Relaxed surfaces of AlV2O6 (P42/mnm)

Miller indices refer to the conventional cell with roughly a = 4.5 Å, c = 8.6 Å. A slab's termination, or an adsorbate's site, needn't be the most stable one. Unless it was free, the lattice is the bulk crystal's, which may come from another functional.

A (110) slab (16 Al, 96 O and 32 V atoms), relaxed in r2SCAN with the first 60 atoms held:
144
Lattice="6.2811 0 0 0 17.1258 0 0 0 26.5027" pbc="T T F"
O 1.261 1.38 11.681
V 3.141 1.443 11.681
O 5.021 1.38 11.681
V 0 2.838 11.681
Al 3.141 4.315 11.681
O 1.259 4.364 11.681
O 5.022 4.364 11.681
V 0 5.648 11.681
O 1.236 7.106 11.681
O 5.045 7.106 11.681
V 3.141 7.196 11.681
Al 0 8.529 11.681
O 1.261 9.943 11.681
O 5.021 9.943 11.681
V 3.141 10.006 11.681
V 0 11.401 11.681
O 1.259 12.927 11.681
Al 3.141 12.878 11.681
O 5.022 12.927 11.681
V 0 14.211 11.681
O 1.236 15.669 11.681
O 5.045 15.669 11.681
V 3.141 15.759 11.681
Al 0 17.092 11.681
O 3.141 2.901 12.942
O 3.141 5.738 12.917
O 3.141 8.481 12.94
O 3.141 11.464 12.942
O 3.141 14.301 12.917
O 3.141 17.043 12.94
O 0 2.901 13.561
O 0 5.738 13.586
O 0 8.481 13.562
O 0 11.464 13.561
O 0 14.301 13.586
O 0 17.043 13.562
V 0 1.443 14.822
O 1.88 1.38 14.822
O 4.401 1.38 14.822
V 3.141 2.838 14.822
Al 0 4.315 14.822
O 1.881 4.364 14.822
O 4.4 4.364 14.822
V 3.141 5.648 14.822
O 1.905 7.106 14.822
O 4.376 7.106 14.822
V 0 7.196 14.822
Al 3.141 8.529 14.822
O 1.88 9.943 14.822
O 4.401 9.943 14.822
V 0 10.006 14.822
V 3.141 11.401 14.822
Al 0 12.878 14.822
O 1.881 12.927 14.822
O 4.4 12.927 14.822
V 3.141 14.211 14.822
O 1.905 15.669 14.822
O 4.376 15.669 14.822
V 0 15.759 14.822
Al 3.141 17.092 14.822
O 0 8.479 7.204
O 0 17.042 7.205
O 0 5.666 7.263
O 0 14.229 7.263
O 0 2.696 7.416
O 0 11.259 7.416
V 0 1.242 8.287
O 1.923 4.232 8.305
O 4.358 4.232 8.305
V 0 6.951 8.287
O 1.951 7.098 8.296
O 4.33 7.098 8.296
V 0 9.804 8.287
O 1.923 12.795 8.305
O 4.358 12.795 8.305
V 0 15.514 8.287
O 1.951 15.661 8.296
O 4.33 15.661 8.296
O 1.963 1.368 8.373
O 4.318 1.368 8.373
O 1.963 9.93 8.373
O 4.318 9.93 8.373
Al 0 4.175 8.503
Al 0 12.737 8.503
Al 3.141 8.512 8.608
Al 3.141 17.075 8.608
V 3.141 2.818 8.693
V 3.141 5.642 8.666
V 3.141 11.381 8.693
V 3.141 14.205 8.666
O 0 0.025 9.711
O 0 5.716 9.705
O 0 8.588 9.711
O 0 14.279 9.705
O 0 2.93 9.896
O 0 11.493 9.896
O 3.141 2.921 10.427
O 3.141 5.666 10.385
O 3.141 8.504 10.411
O 3.141 11.484 10.427
O 3.141 14.229 10.385
O 3.141 17.067 10.411
O 0 2.921 16.076
O 0 5.666 16.117
O 0 8.504 16.092
O 0 11.484 16.076
O 0 14.229 16.117
O 0 17.067 16.092
O 3.141 2.93 16.607
O 3.141 11.493 16.607
O 3.141 0.025 16.792
O 3.141 5.716 16.798
O 3.141 8.588 16.792
O 3.141 14.279 16.797
V 0 2.818 17.81
V 0 5.642 17.836
V 0 11.381 17.81
V 0 14.205 17.836
Al 0 8.512 17.895
Al 0 17.075 17.895
Al 3.141 4.175 18
Al 3.141 12.737 18
O 1.178 1.368 18.129
O 5.103 1.368 18.129
O 1.178 9.93 18.129
O 5.103 9.93 18.129
V 3.141 1.242 18.216
O 1.217 4.232 18.198
O 5.064 4.232 18.198
V 3.141 6.951 18.216
O 1.19 7.098 18.206
O 5.091 7.098 18.206
V 3.141 9.804 18.216
O 1.217 12.795 18.198
O 5.064 12.795 18.198
V 3.141 15.514 18.216
O 1.19 15.661 18.206
O 5.091 15.661 18.206
O 3.141 2.696 19.086
O 3.141 11.259 19.086
O 3.141 5.666 19.24
O 3.141 14.229 19.24
O 3.141 8.479 19.298
O 3.141 17.042 19.298

A (100) slab (12 Al, 72 O and 24 V atoms), relaxed in r2SCAN:
108
Lattice="4.4414 0 0 0 17.1258 0 0 0 28.3224" pbc="T T F"
O 1.652 0.047 7.61
O 1.652 8.61 7.61
O 1.731 2.833 7.698
O 1.774 5.787 7.668
O 1.732 11.395 7.698
O 1.774 14.35 7.669
V 2.127 1.452 8.601
V 2.136 7.163 8.6
V 2.127 10.015 8.601
V 2.136 15.726 8.6
Al 2.297 4.316 8.73
Al 2.297 12.879 8.73
O 3.317 0.021 9.287
O 3.317 8.584 9.287
O 3.327 2.889 9.377
O 3.334 5.738 9.366
O 3.327 11.452 9.377
O 3.334 14.301 9.366
O 1.005 1.407 9.889
O 1.021 7.182 9.857
O 1.005 9.97 9.889
O 1.021 15.745 9.857
O 0.986 4.378 9.963
O 0.986 12.941 9.963
Al 4.435 0.003 10.786
Al 4.435 8.566 10.786
V 0.03 2.862 10.858
V 4.386 5.62 10.906
V 0.03 11.425 10.858
V 4.386 14.183 10.906
O 3.596 1.422 11.623
O 3.642 7.081 11.567
O 3.596 9.985 11.623
O 3.642 15.643 11.567
O 3.512 4.321 11.692
O 3.512 12.884 11.692
O 1.351 2.884 12.146
O 1.368 8.544 12.091
O 1.351 11.447 12.146
O 1.368 17.107 12.091
O 1.347 5.713 12.168
O 1.347 14.276 12.168
V 2.186 1.395 13.089
Al 2.18 4.276 13.074
V 2.088 7.179 13.112
V 2.186 9.958 13.089
Al 2.18 12.839 13.074
V 2.088 15.742 13.112
O 3.161 2.889 13.906
O 3.131 5.679 13.9
O 3.167 8.541 13.86
O 3.161 11.451 13.906
O 3.131 14.242 13.9
O 3.168 17.104 13.86
O 0.94 1.393 14.417
O 0.91 7.165 14.422
O 0.94 9.956 14.417
O 0.91 15.728 14.422
O 0.947 4.303 14.462
O 0.947 12.866 14.463
Al 4.401 0.005 15.248
V 4.407 2.886 15.233
V 4.309 5.665 15.211
Al 4.401 8.568 15.248
V 4.406 11.449 15.233
V 4.309 14.228 15.211
O 3.572 1.397 16.176
O 3.589 4.3 16.232
O 3.568 7.131 16.155
O 3.571 9.96 16.177
O 3.588 12.863 16.232
O 3.568 15.694 16.155
O 1.292 8.524 16.63
O 1.292 17.087 16.63
O 1.375 2.859 16.7
O 1.375 11.422 16.7
O 1.421 5.764 16.755
O 1.421 14.327 16.755
V 2.166 7.224 17.417
V 2.166 15.787 17.417
V 2.251 1.419 17.464
Al 2.214 4.279 17.537
V 2.251 9.982 17.464
Al 2.214 12.842 17.537
O 3.226 2.874 18.433
O 3.207 8.467 18.359
O 3.226 11.437 18.433
O 3.207 17.03 18.359
O 3.242 5.662 18.465
O 3.242 14.225 18.466
O 1.107 1.392 18.946
O 1.107 9.955 18.946
O 1.097 4.26 19.035
O 1.113 7.106 18.956
O 1.096 12.823 19.035
O 1.113 15.669 18.957
Al 0.076 8.528 19.593
Al 0.076 17.091 19.593
V 4.348 2.829 19.721
V 4.356 5.681 19.722
V 4.348 11.392 19.721
V 4.356 14.244 19.722
O 3.952 1.449 20.624
O 3.953 10.012 20.625
O 3.873 4.234 20.712
O 3.995 7.057 20.654
O 3.873 12.797 20.713
O 3.995 15.62 20.654

A (201) slab (12 Al, 72 O and 24 V atoms), relaxed in r2SCAN:
108
Lattice="4.4414 0 0 0 17.6923 0 0 0 28.0655" pbc="T T F"
O 3.729 10.186 7.071
O 0.627 12.825 7.068
O 1.715 5.111 7.604
V 0.08 11.307 7.863
O 0.665 15.467 7.875
O 1.617 7.851 8.107
O 3.213 2.176 8.317
V 0.239 13.94 8.426
O 0.747 0.422 8.51
Al 2.296 3.667 8.484
V 2.061 6.351 8.786
O 3.47 12.346 8.835
O 1.383 10.682 8.867
O 3.36 4.831 9.278
Al 0.045 16.517 9.286
V 4.386 1.54 9.422
O 0.906 3.14 9.418
O 3.457 15.005 9.502
V 2.167 8.982 9.589
O 1.326 13.474 9.632
O 3.265 7.475 9.832
O 0.988 6.026 10.073
O 3.485 0.061 10.194
Al 2.267 11.835 10.178
O 3.195 10.271 10.491
O 1.342 16.18 10.453
O 0.966 8.71 10.746
V 4.296 4.283 10.769
O 3.459 2.833 11.028
V 2.393 14.674 11.102
O 1.272 1.281 11.153
Al 4.436 7.145 11.254
O 3.127 13.09 11.323
O 0.95 11.493 11.442
V 2.082 17.454 11.619
O 3.583 5.539 11.738
O 1.296 4.055 11.881
V 4.39 9.894 12.057
O 3.245 15.752 12.111
O 0.988 14.294 12.244
Al 2.111 2.438 12.368
O 3.58 8.378 12.38
O 1.314 6.868 12.571
O 3.114 0.897 12.833
V 0.204 12.585 12.751
O 0.961 16.999 12.979
V 2.035 5.278 13.214
O 3.546 11.117 13.166
O 1.338 9.624 13.38
O 3.06 3.605 13.539
Al 0.108 15.434 13.491
O 0.882 2.136 13.731
V 2.042 7.978 13.936
O 3.613 13.864 13.921
V 4.365 0.56 14.127
O 1.378 12.324 14.052
O 3.098 6.415 14.261
O 0.835 4.943 14.452
Al 2.297 10.747 14.505
O 3.554 16.552 14.66
V 4.249 3.275 14.783
O 1.313 15.055 14.85
O 3.159 9.181 15.031
O 0.869 7.597 15.21
V 2.444 13.56 15.199
O 3.517 1.693 15.411
O 1.289 0.178 15.539
Al 4.292 6.079 15.641
O 3.168 11.88 15.757
O 0.991 10.438 15.911
V 2.225 16.284 15.876
O 3.489 4.473 16.113
O 1.331 3.002 16.243
V 4.257 8.763 16.42
O 3.14 14.65 16.528
Al 2.159 1.372 16.676
O 0.873 13.099 16.665
O 3.453 7.232 16.868
V 0.151 11.533 16.912
O 1.203 5.678 16.987
V 2.048 4.236 17.237
O 3.141 17.518 17.197
O 0.98 15.961 17.465
O 3.525 10.019 17.573
O 1.228 8.448 17.835
Al 0.039 14.385 17.78
O 3.165 2.487 17.906
O 1.002 1.049 18.114
V 4.357 17.236 18.34
O 3.525 12.728 18.368
O 1.205 11.201 18.507
O 3.095 5.367 18.59
V 2.133 6.974 18.598
O 1.101 3.674 18.716
Al 2.228 9.689 18.743
O 1.232 13.875 19.133
O 3.59 15.538 19.073
V 4.242 2.158 19.183
Al 0.042 4.835 19.522
O 2.93 8.09 19.518
V 2.434 12.281 19.571
O 0.962 6.323 19.699
O 3.815 0.638 19.841
O 2.849 10.755 20.141
V 2.289 14.923 20.091
O 3.895 3.381 20.383
O 2.828 13.418 20.912
O 1.501 16.049 20.879
